Relaxed crystal structures

Co3InGe2 (P6/mmm), relaxed in r2SCAN:
{"group": "P6/mmm", "cell": {"a": 5.185, "c": 3.698}, "sites": [["Co", "3f", 0.5, 0, 0], ["In", "1a", 0, 0, 0], ["Ge", "2d", "1/3", "2/3", 0.5]]}

MnCoB (P4/mbm), relaxed in r2SCAN:
{"group": "P4/mbm", "cell": {"a": 5.171, "c": 4.227}, "sites": [["Mn", "4g", 0.1686, 0.6686, 0], ["Co", "4h", 0.665, 0.165, 0.5], ["B", "4e", 0, 0, 0.28]]}

MnCoB (P4/mbm), no spin, relaxed in r2SCAN:
{"group": "P4/mbm", "cell": {"a": 4.942, "c": 4.147}, "sites": [["Mn", "4g", 0.1604, 0.6604, 0], ["Co", "4h", 0.664, 0.164, 0.5], ["B", "4e", 0, 0, 0.2652]]}

TaCo3B2 (P6/mmm), relaxed in r2SCAN:
{"group": "P6/mmm", "cell": {"a": 4.772, "c": 2.936}, "sites": [["Ta", "1a", 0, 0, 0], ["B", "2c", "1/3", "2/3", 0], ["Co", "3g", 0.5, 0, 0.5]]}

MoCoSi (Cmcm), relaxed in r2SCAN:
{"group": "Cmcm", "cell": {"a": 4.706, "b": 8.035, "c": 7.61}, "sites": [["Mo", "8f", 0, 0.3313, 0.0661], ["Si", "4a", 0, 0, 0], ["Si", "4c", 0, 0.8134, 0.25], ["Co", "8g", 0.2512, 0.0744, 0.25]]}

WCoSi (Pnma), no spin, relaxed in r2SCAN:
{"group": "Pnma", "cell": {"a": 6.027, "b": 3.577, "c": 6.871}, "sites": [["W", "4c", 0.0253, 0.25, 0.6675], ["Co", "4c", 0.147, 0.25, 0.0616], ["Si", "4c", 0.7791, 0.25, 0.1247]]}

W4Co3B2 (Cmmm), relaxed in r2SCAN:
{"group": "Cmmm", "cell": {"a": 3.04, "b": 22.521, "c": 3.113}, "sites": [["W", "4i", 0, 0.063, 0], ["W", "4i", 0, 0.1955, 0], ["Co", "2c", 0.5, 0, 0.5], ["Co", "4j", 0, 0.375, 0.5], ["B", "4j", 0, 0.2726, 0.5]]}

TaVCo (Cmcm), relaxed in r2SCAN:
{"group": "Cmcm", "cell": {"a": 4.951, "b": 8.379, "c": 7.893}, "sites": [["Ta", "8f", 0, 0.3317, 0.0635], ["V", "4a", 0, 0, 0], ["V", "4c", 0, 0.8147, 0.25], ["Co", "8g", 0.2543, 0.0782, 0.25]]}

WCoSi (P4122), relaxed in r2SCAN:
{"group": "P4_122", "cell": {"a": 4.663, "c": 6.667}, "sites": [["Si", "4a", 0, 0.2661, 0], ["Co", "4b", 0.5, 0.2377, 0], ["W", "4c", 0.2498, 0.2498, 0.375]]}

WCoSi (P4122), no spin, relaxed in r2SCAN:
{"group": "P4_122", "cell": {"a": 4.656, "c": 6.647}, "sites": [["Si", "4a", 0, 0.267, 0], ["Co", "4b", 0.5, 0.2356, 0], ["W", "4c", 0.2509, 0.2509, 0.375]]}
